Relaxed structures: F-43m SiGe(110) on F-43m InAs(110)

4 cells of SiGe(110) on 3 of InAs(110), with [1-10] along [1-1-2]; the film is strained by −4.7% and −4.7% in the plane and +3.4% along its normal. The learned potential PET-MAD placed the film on the substrate, for up to three pairs of terminations. DFT then relaxed up to 6 Å on each side of the interface, with the rest of the substrate held and the rest of the film rigid, and the same atoms of each slab alone.

The strained slab of F-43m SiGe(110) alone (Ge48H8Si48), relaxed in r2SCAN+rVV10:
104
Lattice="4.3047 6.0877 0 -8.6093 6.0877 0 0 0 38.4" pbc="T T F"
Ge -1.653 5.578 7.305
Ge -6.456 7.916 7.304
Ge 0.499 8.622 7.304
Ge -4.303 10.96 7.305
Si 0.088 0.952 8.185
Si 2.241 3.995 8.185
Si -3.668 4.774 8.183
Si -1.514 7.818 8.184
Si -1.365 4.561 9.614
Si 0.787 7.605 9.614
Si -5.401 7.987 9.615
Si -3.249 11.031 9.614
Ge -1.239 2.205 9.72
Ge 0.913 5.249 9.72
Ge -5.29 5.61 9.72
Ge -3.138 8.653 9.72
Ge -2.202 5.423 11.709
Ge -6.492 8.488 11.71
Ge -0.049 8.467 11.709
Ge -4.339 11.532 11.71
Si -0.119 1.676 11.76
Si -4.416 4.73 11.76
Si 2.034 4.719 11.761
Si -2.264 7.774 11.76
Ge -1.134 2.402 13.76
Si -1.191 4.727 13.76
Ge -5.439 5.446 13.76
Ge 1.018 5.446 13.76
Si -5.496 7.77 13.76
Si 0.961 7.77 13.76
Ge -3.286 8.49 13.76
Si -3.344 10.814 13.76
Si -0.115 1.683 15.783
Si -4.42 4.727 15.783
Si 2.037 4.727 15.783
Ge -2.21 5.446 15.783
Si -2.268 7.77 15.783
Ge -6.515 8.49 15.783
Ge -0.058 8.49 15.783
Ge -4.362 11.534 15.783
Ge -1.134 2.402 17.805
Si -1.191 4.727 17.805
Ge -5.439 5.446 17.805
Ge 1.018 5.446 17.805
Si -5.496 7.77 17.805
Si 0.961 7.77 17.805
Ge -3.286 8.49 17.805
Si -3.344 10.814 17.805
Si -0.115 1.683 19.828
Si -4.42 4.727 19.828
Si 2.037 4.727 19.828
Ge -2.21 5.446 19.828
Si -2.268 7.77 19.828
Ge -6.515 8.49 19.828
Ge -0.058 8.49 19.828
Ge -4.362 11.534 19.828
Ge -1.134 2.402 21.85
Si -1.191 4.727 21.85
Ge -5.439 5.446 21.85
Ge 1.018 5.446 21.85
Si -5.496 7.77 21.85
Si 0.961 7.77 21.85
Ge -3.286 8.49 21.85
Si -3.344 10.814 21.85
Si -0.115 1.683 23.872
Si -4.42 4.727 23.872
Si 2.037 4.727 23.872
Ge -2.21 5.446 23.872
Si -2.268 7.77 23.872
Ge -6.515 8.49 23.872
Ge -0.058 8.49 23.872
Ge -4.362 11.534 23.872
Ge -1.133 2.404 25.889
Si -1.19 4.728 25.891
Ge -5.438 5.447 25.889
Ge 1.019 5.448 25.889
Si -5.495 7.771 25.891
Si 0.962 7.771 25.891
Ge -3.286 8.491 25.889
Si -3.343 10.815 25.891
Si -0.122 1.689 27.911
Si -4.426 4.733 27.911
Si 2.03 4.733 27.911
Ge -2.206 5.445 27.906
Si -2.274 7.777 27.911
Ge -6.511 8.489 27.906
Ge -0.054 8.489 27.906
Ge -4.358 11.533 27.906
Ge -1.143 2.41 29.922
Si -1.197 4.732 29.928
Ge -5.448 5.454 29.922
Ge 1.009 5.454 29.922
Si -5.502 7.776 29.928
Si 0.955 7.776 29.928
Ge -3.296 8.498 29.922
Si -3.349 10.82 29.928
H -0.351 1.851 31.11
H -4.656 4.894 31.11
H 1.801 4.894 31.11
H -1.978 5.289 31.07
H -2.504 7.938 31.11
H -6.283 8.333 31.07
H 0.174 8.333 31.07
H -4.131 11.377 31.07
